Computed properties of Fr2RbBiH3F3 (Fmm2)

Fr2RbBiH3F3 was derived from Fr2RbBiF6 (Fm-3m; itself a constructed crystal) by replacing 50% of the F by H in an ordered pattern.

Our DFT code relaxed the cell in HSE06, with our DFT code's soft PAW datasets, plane waves to 480 eV, Gaussian smearing of 0.02 eV, and energies, forces and stresses corrected to twice the k-points along each axis by r2SCAN's change. A copy was also relaxed with r2SCAN (our DFT code) and the machine-learned potential PET-MAD-S 1.6.

Computing times, on virtual CPUs of a shared Intel Xeon server
Method | k-points | One run
HSE06 (our DFT code) | 3×3×3 | 4.3 min on 1 CPU
r2SCAN (our DFT code) | 5×5×5 | 2.9 min on 1 CPU
LAK (VASP) | 5×5×5 | not given
HSE12 (our DFT code) | 3×3×3 | 5.3 min on 1 CPU
PET-MAD-S 1.6 | n/a | 1.5 s on 1 CPU
One run is the wall time to compute the 10-atom cell from scratch, at fixed geometry with those k-points, plus any analysis of its bands, orbitals and charges, which differs between methods. Semilocal runs correct the energies, forces and stresses of HSE06 (our DFT code) and HSE12 (our DFT code) for a coarse k-mesh, and a single run's time leaves them out.

Spin-orbit coupling is left out of the properties listed below, though the crystal holds Bi.

Property | HSE06 | r2SCAN | PET-MAD-S 1.6
Band gap (eV) | 2.91 | 2.36 | n/a
Formation energy (eV/atom) | −1.294 | −1.403 | −1.414
Volume per atom (Å³) | 24.78 | 23.80 | 24.20
Harmonic-mean electron mass (m_e) | n/a | 1.007 | n/a
Harmonic-mean hole mass (m_e) | n/a | 1.07 | n/a

In HSE06 the gap is indirect.

At 0 K, HSE06 finds it unstable, with imaginary vibration at the zone centre (down to 74i cm⁻¹).

The crystal is orthorhombic (Fmm2). Its primitive cell in POSCAR format:
Fr2RbBiH3F3
1.0
0 4.8925 4.9792
5.0861 0 4.9792
5.0861 4.8925 0
F H Rb Bi Fr
3 3 1 1 2
Direct
0.751 0.249 0.249
0.2465 0.2969 0.7535
0.7031 0.7535 0.2969
0.3076 0.6924 0.6924
0.2522 0.7478 0.3093
0.6907 0.3093 0.7478
0.0061 0.9939 0.9939
0.4979 0.5021 0.5021
0.2724 0.2276 0.2276
0.7724 0.7276 0.7276